Relaxed surfaces of IrTa3 (Pm-3n)

Miller indices refer to the conventional cell with roughly a = 5.1 Å. A slab's termination, or an adsorbate's site, needn't be the most stable one. Unless it was free, the lattice is the bulk crystal's, which may come from another functional.

A (210) slab (20 Ir and 60 Ta atoms), relaxed in PBEsol:
80
Lattice="5.1139 0 0 0 22.8702 0 0 0 26.3351" pbc="T T F"
Ir 0 22.763 7.807
Ta 0 4.74 8.2
Ta 0 16.199 8.222
Ta 2.557 0.659 8.451
Ta 2.557 6.208 8.605
Ta 2.557 11.817 8.574
Ta 2.557 17.664 8.628
Ir 2.557 3.451 8.694
Ir 2.557 14.919 8.737
Ta 1.299 9.133 8.759
Ta 3.815 9.133 8.759
Ta 1.286 20.59 8.8
Ta 3.828 20.59 8.8
Ta 0 2.366 9.159
Ta 0 13.839 9.155
Ir 0 6.863 9.634
Ir 0 18.31 9.666
Ta 0 11.437 10.152
Ta 0 0.063 10.338
Ta 2.557 13.078 10.8
Ta 2.557 1.653 10.859
Ta 1.278 4.573 10.908
Ta 3.836 4.573 10.908
Ta 2.557 7.39 10.903
Ir 2.557 10.274 10.929
Ta 1.278 16.022 10.922
Ta 3.836 16.022 10.922
Ta 2.557 18.852 10.914
Ir 2.557 21.749 10.946
Ta 0 9.168 11.47
Ta 0 20.627 11.531
Ir 0 2.306 12.014
Ir 0 13.711 11.951
Ta 0 6.853 12.584
Ta 0 18.296 12.597
Ta 2.557 2.859 13.146
Ta 1.275 11.432 13.116
Ta 3.839 11.432 13.116
Ta 2.557 14.288 13.108
Ta 1.275 0.003 13.219
Ta 3.839 0.003 13.219
Ir 2.557 5.718 13.168
Ta 2.557 8.577 13.189
Ir 2.557 17.153 13.168
Ta 2.557 20.017 13.228
Ta 0 16.01 13.738
Ta 0 4.582 13.751
Ir 0 9.129 14.321
Ir 0 20.594 14.384
Ta 0 13.678 14.804
Ta 0 2.267 14.865
Ir 2.557 1.161 15.407
Ta 2.557 4.045 15.433
Ta 1.278 6.863 15.427
Ta 3.836 6.863 15.427
Ir 2.557 12.556 15.389
Ta 2.557 15.453 15.421
Ta 1.278 18.283 15.413
Ta 3.836 18.283 15.413
Ta 2.557 9.782 15.476
Ta 2.557 21.227 15.535
Ta 0 11.372 15.997
Ta 0 -0.001 16.183
Ir 0 4.572 16.701
Ir 0 15.996 16.669
Ta 0 9.069 17.176
Ta 0 20.466 17.18
Ta 1.286 13.715 17.535
Ta 3.828 13.715 17.535
Ta 1.299 2.302 17.576
Ta 3.815 2.302 17.576
Ir 2.557 7.984 17.641
Ir 2.557 19.387 17.598
Ta 2.557 5.227 17.73
Ta 2.557 16.641 17.707
Ta 2.557 22.488 17.761
Ta 2.557 10.777 17.884
Ta 0 6.695 18.135
Ta 0 18.106 18.113
Ir 0 11.542 18.529

A (211) slab (10 Ir and 30 Ta atoms), relaxed in PBEsol:
40
Lattice="7.2322 0 0 0 8.8576 0 0 0 24.2949" pbc="T T F"
Ta 2.479 3.82 7.664
Ta 4.753 8.248 7.664
Ta 1.838 0.535 7.942
Ta 5.394 4.964 7.942
Ir 0.018 2.958 8.199
Ir 7.214 7.387 8.199
Ta 4.398 2.243 8.499
Ta 2.834 6.672 8.499
Ta 6.328 0.815 9.532
Ta 0.904 5.244 9.532
Ta 1.837 2.145 10.05
Ta 5.395 6.574 10.05
Ir 3.595 4.418 10.094
Ir 3.637 8.846 10.094
Ta 6.312 3.731 10.6
Ta 0.92 8.16 10.6
Ta 4.514 2.216 11.623
Ta 2.718 6.645 11.623
Ir 0 1.476 12.147
Ta 1.786 3.691 12.147
Ir 0 5.905 12.147
Ta 5.446 8.119 12.147
Ta 2.718 0.737 12.672
Ta 4.514 5.165 12.672
Ta 6.312 3.65 13.695
Ta 0.92 8.079 13.695
Ta 5.395 0.807 14.245
Ir 3.595 2.964 14.201
Ta 1.837 5.236 14.245
Ir 3.637 7.393 14.201
Ta 0.904 2.137 14.763
Ta 6.328 6.566 14.763
Ta 2.834 0.71 15.796
Ta 4.398 5.139 15.796
Ir 0.018 4.423 16.096
Ir 7.214 8.852 16.096
Ta 5.394 2.418 16.353
Ta 1.838 6.847 16.353
Ta 2.479 3.562 16.631
Ta 4.753 7.991 16.631

A (100) slab (6 Ir and 18 Ta atoms), relaxed in PBEsol with the first 8 atoms held:
24
Lattice="5.1139 0 0 0 5.1139 0 0 0 28.9633" pbc="T T F"
Ir 0 0 12.564
Ta 2.557 1.278 12.564
Ta 2.557 3.835 12.564
Ta 0 2.557 13.842
Ta 1.278 0 15.121
Ta 3.835 0 15.121
Ir 2.557 2.557 15.121
Ta 0 2.557 16.399
Ta 2.557 1.256 7.598
Ta 2.557 3.857 7.598
Ir 0 0 7.679
Ta 0 2.557 8.528
Ir 2.557 2.557 10.013
Ta 1.282 0 10.066
Ta 3.832 0 10.066
Ta 0 2.557 11.247
Ir 0 0 17.662
Ta 2.557 1.275 17.683
Ta 2.557 3.839 17.683
Ta 0 2.557 18.951
Ta 1.266 0 20.175
Ta 3.848 0 20.175
Ir 2.557 2.557 20.274
Ta 0 2.557 21.406

A (221) slab (24 Ir and 72 Ta atoms), relaxed in PBEsol:
96
Lattice="11.4351 0 0 -4.574 13.7221 0 0 0 25.1279" pbc="T T F"
Ta 0.539 2.623 7.624
Ta 6.477 2.711 7.58
Ir 9.15 3.117 7.799
Ta 5.406 0.02 8.082
Ta 3.099 6.732 8.236
Ta 3.501 2.334 8.287
Ta 8.087 5.674 8.291
Ta 0.902 9.231 8.418
Ta 5.71 12.694 8.443
Ir 1.147 0.369 8.562
Ir -1.141 7.272 8.61
Ta 7.904 0.646 8.801
Ta 5.62 7.489 8.816
Ta -0.468 4.531 9.141
Ta 5.273 4.55 9.11
Ta 3.045 11.327 9.097
Ta -2.607 11.395 9.11
Ir 2.3 4.481 9.178
Ir 0.048 11.488 9.266
Ta 7.91 8.361 9.624
Ta 10.22 1.528 9.662
Ir 3.434 8.829 9.924
Ta 3.412 0.274 10.004
Ta 7.981 3.703 10.024
Ta 1.114 7.131 10.009
Ta 5.778 10.531 9.964
Ir 5.716 1.92 10.07
Ta 1.109 2.274 10.522
Ta -1.22 9.18 10.466
Ta -1.717 6.051 10.861
Ta 4.031 6.083 10.851
Ir 6.865 6.11 10.879
Ta -3.956 12.863 10.88
Ta 1.784 12.938 10.854
Ir 4.6 12.946 10.913
Ta 3.438 3.043 11.288
Ta 1.14 9.916 11.281
Ta 8.003 1.721 11.719
Ir -1.134 3.427 11.73
Ta 1.151 5.142 11.688
Ta 5.702 8.606 11.677
Ir 7.997 10.29 11.726
Ta -1.154 12.037 11.724
Ta 5.716 3.812 12.125
Ta 3.449 10.69 12.11
Ir -0.006 7.624 12.54
Ta 2.854 7.672 12.55
Ta 10.868 0.714 12.578
Ir 2.293 0.762 12.588
Ta 5.168 0.754 12.559
Ta 8.555 7.631 12.569
Ta 8.006 4.573 13.002
Ta 5.699 11.417 13.018
Ta 1.136 3.243 13.44
Ir 3.421 4.958 13.398
Ta 5.719 6.664 13.409
Ta -1.133 10.071 13.404
Ir 1.151 11.818 13.402
Ta 3.446 13.502 13.451
Ta -1.151 5.343 13.84
Ta -3.427 12.191 13.847
Ir 6.857 2.275 14.249
Ta 1.669 9.245 14.248
Ir 4.548 9.162 14.215
Ta 4.004 2.335 14.267
Ta 9.691 2.303 14.277
Ta 7.364 9.17 14.274
Ta 1.178 6.112 14.606
Ta -1.067 12.928 14.662
Ta 1.173 1.255 15.119
Ta 5.741 4.683 15.104
Ir 8.006 6.465 15.058
Ta -1.125 8.112 15.124
Ta 3.37 11.577 15.164
Ir 5.714 13.279 15.203
Ta 5.812 0.024 15.504
Ta 3.502 6.858 15.466
Ir -0.013 3.905 15.949
Ir -2.335 10.619 15.862
Ta 8.449 3.836 16.018
Ta 2.755 3.854 15.987
Ta 0.32 10.713 16.018
Ta 6.103 10.781 16.031
Ta 8.102 0.897 16.312
Ta 5.818 7.74 16.326
Ir 3.428 1.114 16.518
Ir 1.14 8.017 16.566
Ta 3.438 9.413 16.685
Ta -3.189 12.876 16.71
Ta 5.635 2.711 16.837
Ta -1.214 6.051 16.841
Ta 10.624 1.654 16.892
Ta 8.316 8.366 17.046
Ir 4.572 5.269 17.329
Ta 7.245 5.674 17.548
Ta 1.748 5.763 17.503

A (210) slab (10 Ir and 30 Ta atoms), relaxed in PBEsol with the first 16 atoms held:
40
Lattice="5.1139 0 0 0 11.4351 0 0 0 25.7634" pbc="T T F"
Ta 2.557 1.715 10.881
Ta 1.278 4.574 10.881
Ta 3.835 4.574 10.881
Ta 2.557 7.433 10.881
Ir 2.557 10.292 10.881
Ta 0 9.148 11.452
Ir 0 2.287 12.024
Ta 0 6.861 12.596
Ta 1.278 0 13.168
Ta 3.835 0 13.168
Ta 2.557 2.859 13.168
Ir 2.557 5.718 13.168
Ta 2.557 8.576 13.168
Ta 0 4.574 13.739
Ir 0 9.148 14.311
Ta 0 2.287 14.883
Ir 0 11.355 7.786
Ta 0 4.748 8.178
Ta 2.557 0.678 8.459
Ta 2.557 6.239 8.599
Ir 2.557 3.471 8.675
Ta 1.286 9.155 8.735
Ta 3.828 9.155 8.735
Ta 0 2.378 9.153
Ir 0 6.871 9.621
Ta 0 0.058 10.315
Ir 2.557 1.15 15.385
Ta 2.557 4.048 15.443
Ta 1.279 6.856 15.407
Ta 3.835 6.856 15.407
Ta 2.557 9.791 15.472
Ta 0 11.43 16.143
Ir 0 4.573 16.696
Ta 0 9.044 17.142
Ta 1.301 2.289 17.563
Ta 3.813 2.289 17.563
Ir 2.557 7.996 17.586
Ta 2.557 5.253 17.728
Ta 2.557 11.007 17.727
Ta 0 6.701 18.113

A (310) slab (28 Ir and 84 Ta atoms), relaxed in PBEsol:
112
Lattice="5.1139 0 0 0 32.3434 0 0 0 26.2202" pbc="T T F"
Ta 1.286 29.928 7.741
Ta 3.828 29.928 7.741
Ta 2.557 0.219 7.896
Ta 2.557 16.835 7.862
Ta 0 4.555 8.078
Ta 0 20.78 8.098
Ir 2.557 3.198 8.42
Ir 2.557 19.462 8.355
Ir 0 11.118 8.513
Ir 0 27.556 8.579
Ta 0 2.102 8.702
Ta 2.557 5.946 8.659
Ta 0 18.278 8.687
Ta 2.557 22.223 8.674
Ta 1.286 8.828 9.19
Ta 3.828 8.828 9.19
Ta 1.279 25.112 9.239
Ta 3.835 25.112 9.239
Ta 2.557 11.788 9.256
Ta 0 15.863 9.421
Ta 2.557 27.837 9.396
Ta 0 31.965 9.439
Ir 0 6.459 9.778
Ir 2.557 14.566 9.759
Ir 0 22.715 9.806
Ir 2.557 30.711 10.037
Ta 0 13.395 10.164
Ta 2.557 1.137 10.28
Ta 2.557 17.394 10.26
Ta 0 29.551 10.436
Ta 1.279 4.026 10.735
Ta 3.835 4.026 10.735
Ta 1.279 20.251 10.711
Ta 3.835 20.251 10.711
Ta 0 10.95 11.041
Ta 2.557 6.827 11.073
Ta 2.557 23.041 11.092
Ta 0 27.112 11.222
Ir 0 17.83 11.439
Ir 0 1.623 11.49
Ir 2.557 9.697 11.47
Ir 2.557 25.883 11.591
Ta 2.557 12.493 11.769
Ta 0 8.504 11.902
Ta 0 24.69 11.986
Ta 2.557 28.692 11.995
Ta 1.275 15.345 12.195
Ta 3.839 15.345 12.195
Ta 1.278 31.541 12.358
Ta 3.836 31.541 12.358
Ta 2.557 2.031 12.711
Ta 0 6.058 12.686
Ta 2.557 18.201 12.686
Ta 0 22.237 12.708
Ir 0 12.938 12.993
Ir 2.557 4.852 13.11
Ir 2.557 21.023 13.11
Ir 0 29.108 13.227
Ta 0 3.645 13.535
Ta 2.557 7.672 13.509
Ta 0 19.81 13.513
Ta 2.557 23.845 13.534
Ta 1.278 10.505 13.862
Ta 3.836 10.505 13.862
Ta 1.275 26.701 14.025
Ta 3.839 26.701 14.025
Ta 2.557 13.354 14.225
Ta 0 17.357 14.234
Ta 0 1.199 14.318
Ta 2.557 29.553 14.451
Ir 2.557 16.163 14.629
Ir 0 8.08 14.73
Ir 2.557 0.006 14.751
Ir 0 24.217 14.781
Ta 0 14.935 14.998
Ta 2.557 2.876 15.147
Ta 2.557 19.006 15.128
Ta 0 31.096 15.179
Ta 1.279 5.677 15.485
Ta 3.835 5.677 15.485
Ta 1.279 21.795 15.51
Ta 3.835 21.795 15.51
Ta 0 12.496 15.784
Ta 2.557 8.566 15.94
Ta 2.557 24.653 15.96
Ta 0 28.651 16.056
Ir 2.557 11.336 16.183
Ir 0 3.244 16.442
Ir 0 19.331 16.414
Ir 2.557 27.48 16.461
Ta 0 10.081 16.781
Ta 2.557 14.21 16.824
Ta 0 26.183 16.799
Ta 1.286 0.875 17.03
Ta 3.828 0.875 17.03
Ta 1.279 16.934 16.981
Ta 3.835 16.934 16.981
Ta 2.557 30.259 16.965
Ta 0 7.602 17.518
Ta 2.557 19.823 17.546
Ta 0 23.768 17.534
Ta 2.557 3.757 17.561
Ir 0 14.49 17.641
Ir 0 30.928 17.708
Ir 2.557 6.505 17.8
Ir 2.557 22.584 17.865
Ta 0 5.148 18.143
Ta 0 21.267 18.122
Ta 2.557 9.484 18.324
Ta 2.557 25.211 18.359
Ta 1.286 12.118 18.479
Ta 3.828 12.118 18.479

A (100) slab (12 Ir and 36 Ta atoms), relaxed in PBEsol:
48
Lattice="7.2322 0 0 0 7.2322 0 0 0 30.2418" pbc="T T F"
Ta 1.808 1.808 7.601
Ta 6.339 0.91 8.837
Ta 4.51 2.706 8.837
Ta 2.706 4.51 8.837
Ta 0.91 6.339 8.837
Ir 3.547 0.069 8.864
Ir 0.069 3.547 8.864
Ta 5.424 5.424 9.714
Ta 1.808 1.808 10.066
Ir 0 0 11.297
Ta 4.548 0.88 11.319
Ta 6.3 2.736 11.319
Ir 3.616 3.616 11.297
Ta 0.88 4.548 11.319
Ta 2.736 6.3 11.319
Ta 5.424 5.424 12.476
Ta 1.808 1.808 12.602
Ta 6.328 0.905 13.846
Ta 4.52 2.712 13.846
Ta 2.712 4.52 13.846
Ta 0.905 6.328 13.846
Ir 7.23 3.618 13.853
Ir 3.618 7.23 13.853
Ta 5.424 5.424 15.057
Ta 1.808 1.808 15.184
Ir 0.002 0.002 16.389
Ta 4.521 0.904 16.396
Ta 6.328 2.712 16.396
Ir 3.614 3.614 16.389
Ta 0.904 4.521 16.396
Ta 2.712 6.328 16.396
Ta 5.424 5.424 17.64
Ta 1.808 1.808 17.766
Ir 3.616 0 18.945
Ta 6.352 0.932 18.923
Ta 4.496 2.684 18.923
Ir 0 3.616 18.945
Ta 2.684 4.496 18.923
Ta 0.932 6.352 18.923
Ta 5.424 5.424 20.176
Ta 1.808 1.808 20.527
Ta 4.527 0.894 21.405
Ta 6.322 2.722 21.405
Ir 3.685 3.685 21.378
Ta 0.894 4.527 21.405
Ta 2.722 6.322 21.405
Ir 7.163 7.163 21.378
Ta 5.424 5.424 22.641

A (310) slab (14 Ir and 42 Ta atoms), relaxed in PBEsol with the first 20 atoms held:
56
Lattice="5.1139 0 0 0 16.1717 0 0 0 25.8159" pbc="T T F"
Ta 2.557 6.873 11.089
Ta 0 10.916 11.089
Ir 0 1.617 11.493
Ir 2.557 9.703 11.493
Ta 0 8.49 11.897
Ta 2.557 12.533 11.897
Ta 1.278 15.363 12.302
Ta 3.835 15.363 12.302
Ta 2.557 2.021 12.706
Ta 0 6.064 12.706
Ir 2.557 4.852 13.11
Ir 0 12.937 13.11
Ta 0 3.639 13.514
Ta 2.557 7.682 13.514
Ta 1.278 10.512 13.919
Ta 3.835 10.512 13.919
Ta 0 1.213 14.323
Ta 2.557 13.342 14.323
Ir 2.557 0 14.727
Ir 0 8.086 14.727
Ta 1.286 13.776 7.674
Ta 3.828 13.776 7.674
Ta 2.557 0.255 7.864
Ta 0 4.583 8.088
Ir 2.557 3.233 8.419
Ir 0 11.375 8.481
Ta 0 2.129 8.696
Ta 2.557 5.992 8.677
Ta 1.28 8.898 9.156
Ta 3.834 8.898 9.156
Ta 2.557 11.653 9.304
Ta 0 15.811 9.396
Ir 0 6.498 9.788
Ir 2.557 14.55 9.968
Ta 2.557 1.155 10.258
Ta 0 13.377 10.348
Ta 1.28 4.05 10.734
Ta 3.834 4.05 10.734
Ta 2.557 2.863 15.131
Ta 0 14.918 15.105
Ta 1.278 5.655 15.501
Ta 3.835 5.655 15.501
Ta 2.557 8.508 15.924
Ta 0 12.47 15.934
Ir 0 3.201 16.448
Ir 2.557 11.315 16.359
Ta 0 10.038 16.725
Ta 2.557 14.053 16.859
Ta 1.286 0.831 17.014
Ta 3.828 0.831 17.014
Ta 0 7.635 17.494
Ta 2.557 3.695 17.557
Ir 0 14.702 17.634
Ir 2.557 6.439 17.86
Ta 0 5.145 18.133
Ta 2.557 9.036 18.33

A (320) slab (16 Ir and 48 Ta atoms), relaxed in PBEsol with the first 24 atoms held:
64
Lattice="5.1139 0 0 0 18.4386 0 0 0 25.8922" pbc="T T F"
Ta 2.557 9.219 10.996
Ir 2.557 6.383 11.35
Ta 2.557 3.546 11.705
Ta 1.278 0.709 12.06
Ta 3.835 0.709 12.06
Ta 0 5.319 12.06
Ir 0 9.928 12.06
Ta 0 14.538 12.06
Ta 2.557 16.311 12.414
Ir 2.557 13.474 12.769
Ta 2.557 10.638 13.123
Ta 0 3.191 13.478
Ta 1.278 7.801 13.478
Ta 3.835 7.801 13.478
Ta 0 12.411 13.478
Ir 0 17.02 13.478
Ta 2.557 4.964 13.833
Ir 2.557 2.128 14.187
Ta 2.557 17.729 14.542
Ta 0 1.064 14.896
Ir 0 5.673 14.896
Ta 0 10.283 14.896
Ta 1.278 14.893 14.896
Ta 3.835 14.893 14.896
Ta 2.557 0.296 7.576
Ta 0 11.902 7.948
Ta 1.296 16.269 7.99
Ta 3.818 16.269 7.99
Ta 0 2.814 8.112
Ir 0 7.099 8.132
Ta 2.557 13.379 8.182
Ir 2.557 10.689 8.604
Ta 2.557 7.929 8.702
Ta 0 0.364 9.058
Ta 0 9.665 9.202
Ir 0 14.158 9.151
Ta 1.274 5.017 9.323
Ta 3.84 5.017 9.323
Ta 2.557 2.156 9.447
Ir 2.557 17.75 10.038
Ta 2.557 14.861 10.314
Ta 0 7.522 10.647
Ir 0 2.81 10.694
Ta 1.279 12.061 10.677
Ta 3.835 12.061 10.677
Ta 0 16.708 10.653
Ta 2.557 12.106 15.224
Ir 2.557 9.24 15.525
Ta 2.557 6.493 15.941
Ta 1.276 3.535 16.263
Ta 3.838 3.535 16.263
Ta 0 17.328 16.323
Ir 0 12.778 16.434
Ta 0 8.161 16.45
Ta 2.557 0.603 16.831
Ir 2.557 16.263 16.944
Ir 0 1.405 17.422
Ta 2.557 13.542 17.368
Ta 1.303 10.614 17.565
Ta 3.811 10.614 17.565
Ta 0 15.081 17.584
Ta 0 5.804 17.71
Ir 2.557 5.236 18.134
Ta 2.557 7.983 18.057

A (320) slab (16 Ir and 48 Ta atoms), relaxed in PBEsol with the first 23 atoms held:
64
Lattice="5.1139 0 0 0 18.4386 0 0 0 26.2468" pbc="T T F"
Ta 2.557 10.638 11.35
Ta 0 3.191 11.705
Ta 1.278 7.801 11.705
Ta 3.835 7.801 11.705
Ta 0 12.411 11.705
Ir 0 17.02 11.705
Ta 2.557 4.964 12.06
Ir 2.557 2.128 12.414
Ta 2.557 17.729 12.769
Ta 0 1.064 13.123
Ir 0 5.673 13.123
Ta 0 10.283 13.123
Ta 1.278 14.893 13.123
Ta 3.835 14.893 13.123
Ta 2.557 12.056 13.478
Ir 2.557 9.219 13.833
Ta 2.557 6.383 14.187
Ta 1.278 3.546 14.542
Ta 3.835 3.546 14.542
Ta 0 8.156 14.542
Ir 0 12.765 14.542
Ta 0 17.375 14.542
Ta 2.557 0.709 14.896
Ta 0 0.733 7.611
Ta 2.557 1.705 7.849
Ir 0 14.11 7.801
Ir 2.557 17.653 8.324
Ta 2.557 14.858 8.386
Ta 0 16.797 8.801
Ta 0 7.637 9.007
Ta 1.289 12.058 9.015
Ta 3.825 12.058 9.015
Ir 0 2.79 9.069
Ta 2.557 9.167 9.228
Ir 2.557 6.478 9.705
Ta 2.557 3.553 9.843
Ta 0 5.361 10.246
Ir 0 9.909 10.174
Ta 0 14.604 10.271
Ta 1.28 0.692 10.361
Ta 3.834 0.692 10.361
Ta 2.557 16.235 10.633
Ir 2.557 13.48 11.018
Ir 2.557 16.297 15.178
Ta 2.557 13.547 15.615
Ta 0 5.984 15.928
Ta 1.28 10.638 15.899
Ta 3.834 10.638 15.899
Ir 0 1.448 16.102
Ta 0 15.248 16.066
Ta 2.557 7.845 16.292
Ir 2.557 4.86 16.747
Ta 2.557 2.197 17.009
Ta 1.301 17.699 17.208
Ta 3.813 17.699 17.208
Ta 0 3.807 17.33
Ir 0 8.563 17.441
Ta 0 13.005 17.357
Ta 2.557 15.042 17.703
Ir 2.557 11.988 17.944
Ta 2.557 9.351 18.406
Ta 1.277 6.438 18.514
Ta 3.837 6.438 18.514
Ta 0 10.813 18.636

A (111) slab (16 Ir and 48 Ta atoms), relaxed in PBEsol:
64
Lattice="7.2322 0 0 0 12.5265 0 0 0 26.7101" pbc="T T F"
Ir 7.223 12.521 7.855
Ta 2.906 0.345 8.297
Ta 5.481 2.334 8.292
Ta 2.521 3.37 8.347
Ta 6.671 6.772 8.322
Ta 1.66 8.699 8.331
Ta 6.082 9.812 8.281
Ir 0.012 4.208 9.001
Ir 3.606 10.411 9.025
Ta 4.471 4.663 9.633
Ta 1.862 6.324 9.625
Ta 4.581 7.789 9.645
Ta 5.396 0.084 9.68
Ta 0.954 1.517 9.678
Ta 0.815 10.935 9.694
Ir 3.621 2.091 10.465
Ir 7.227 8.351 10.481
Ta 6.321 2.619 11.132
Ta 1.825 4.193 11.131
Ta 6.318 5.749 11.118
Ta 2.717 8.842 11.141
Ta 5.424 10.434 11.138
Ta 2.706 12.016 11.147
Ir 7.223 0 11.896
Ir 3.623 6.261 11.863
Ta 4.531 0.522 12.619
Ta 1.805 2.085 12.609
Ta 4.517 3.664 12.605
Ta 0.902 6.789 12.605
Ta 5.424 8.347 12.619
Ta 0.902 9.913 12.622
Ir 0.004 4.178 13.347
Ir 3.612 10.436 13.363
Ta 1.811 0.003 14.101
Ta 6.317 1.566 14.091
Ta 2.715 4.701 14.088
Ta 5.424 6.267 14.091
Ta 2.714 7.825 14.105
Ta 6.332 10.95 14.105
Ir 3.626 2.088 14.814
Ir 7.225 8.353 14.847
Ta 0.91 2.598 15.563
Ta 5.425 4.18 15.572
Ta 0.899 5.773 15.569
Ta 4.531 8.865 15.592
Ta 1.791 10.421 15.579
Ta 4.527 11.996 15.578
Ir 3.622 6.263 16.229
Ir 7.228 12.523 16.245
Ta 2.662 0.571 17.032
Ta 5.452 2.003 17.03
Ta 2.801 3.679 17.016
Ta 6.267 6.825 17.065
Ta 1.754 8.29 17.085
Ta 6.377 9.951 17.077
Ir 0.01 4.203 17.685
Ir 3.604 10.406 17.709
Ta 0.71 1.742 18.413
Ta 4.767 4.803 18.429
Ta 1.956 5.915 18.379
Ta 4.177 7.842 18.389
Ta 1.095 11.244 18.363
Ta 5.367 12.28 18.418
Ir 3.625 2.093 18.855

A (311) slab (28 Ir and 84 Ta atoms), relaxed in PBEsol with the first 42 atoms held:
112
Lattice="12.5265 0 0 -4.1755 13.8486 0 0 0 25.6934" pbc="T T F"
Ir 6.263 5.665 10.919
Ir 4.176 12.59 10.919
Ta 6.785 1.102 11.305
Ta 9.917 1.102 11.305
Ta 0 2.833 11.305
Ta 4.697 8.026 11.305
Ta 7.829 8.026 11.305
Ta -2.088 9.757 11.305
Ir 0 0 11.69
Ir -2.088 6.924 11.69
Ta 10.439 4.092 12.076
Ta 0.522 5.823 12.076
Ta 3.654 5.823 12.076
Ta 8.351 11.016 12.076
Ta -1.566 12.747 12.076
Ta 1.566 12.747 12.076
Ir 4.176 1.259 12.461
Ir 2.088 8.183 12.461
Ta 2.61 3.62 12.847
Ta 5.741 3.62 12.847
Ta 8.351 5.351 12.847
Ta 0.522 10.544 12.847
Ta 3.654 10.544 12.847
Ta 6.263 12.275 12.847
Ir 8.351 2.518 13.232
Ir 6.263 9.442 13.232
Ta 1.566 1.416 13.618
Ta 10.961 1.416 13.618
Ta 6.263 6.61 13.618
Ta -0.522 8.341 13.618
Ta 8.873 8.341 13.618
Ta 4.176 13.534 13.618
Ir 0 3.777 14.003
Ir -2.088 10.701 14.003
Ta 6.263 0.944 14.389
Ta -1.566 6.137 14.389
Ta 1.566 6.137 14.389
Ta 4.176 7.869 14.389
Ta -3.654 13.062 14.389
Ta -0.522 13.062 14.389
Ir 4.176 5.036 14.774
Ir 2.088 11.96 14.774
Ta 8.723 12.28 7.524
Ta 6.576 10.289 7.736
Ta -0.498 12.375 7.712
Ir 1.937 0.591 8.016
Ir -0.132 7.724 8.137
Ta 3.645 2.63 8.205
Ta 1.452 9.888 8.195
Ta -1.596 10.105 8.297
Ta 4.27 11.511 8.344
Ta 0.753 3.185 8.399
Ta 6.436 4.504 8.441
Ir 6.179 1.853 8.793
Ir 4.141 8.838 8.765
Ta 8.737 0.811 8.949
Ta 12.038 0.96 9.044
Ta 4.262 5.878 9.029
Ta 6.634 7.569 8.959
Ta 2.159 12.805 9.029
Ta 9.904 7.855 9.107
Ir 8.354 10.054 9.406
Ir 10.511 3.158 9.505
Ta -0.619 5.534 9.628
Ta 6.738 12.54 9.641
Ta 2.158 7.185 9.739
Ta 4.219 0.269 9.827
Ta 8.893 5.55 9.776
Ta -2.672 12.391 9.789
Ir 2.122 4.42 10.103
Ir -0.006 11.321 10.208
Ta 4.648 3.308 10.515
Ta 7.891 3.301 10.526
Ta 2.548 10.21 10.523
Ta 2.098 1.547 10.575
Ta 0.04 8.487 10.557
Ta 5.766 10.255 10.574
Ta 9.894 3.91 15.132
Ta 2.051 9.128 15.118
Ta 7.813 10.824 15.127
Ta 4.126 2.172 15.161
Ta 6.842 3.992 15.172
Ta 4.726 10.855 15.183
Ir 8.37 6.31 15.488
Ir 6.214 13.186 15.59
Ta 8.889 1.65 15.922
Ta 2.045 3.477 15.917
Ta 6.748 8.58 15.898
Ta -2.547 8.668 15.9
Ta -0.022 10.498 16.046
Ta -0.446 1.794 16.072
Ir 2.037 0.597 16.187
Ir 0.003 7.553 16.306
Ta -0.078 4.842 16.586
Ta -2.199 11.778 16.642
Ta 3.618 13.257 16.63
Ta 2.82 6.346 16.735
Ta 5.755 6.327 16.723
Ta 0.616 13.495 16.738
Ir 6.394 1.95 16.879
Ir 4.142 8.787 16.964
Ta 4.698 3.958 17.275
Ta 2.545 11.039 17.326
Ta 8.064 12.923 17.285
Ta 10.346 6.167 17.401
Ta 7.965 4.36 17.506
Ta 5.848 10.833 17.497
Ir 10.444 3.367 17.552
Ir 8.481 10.151 17.671
Ta 1.474 8.664 17.945
Ta 8.206 7.485 18.016
Ta -1.549 9.189 18.159
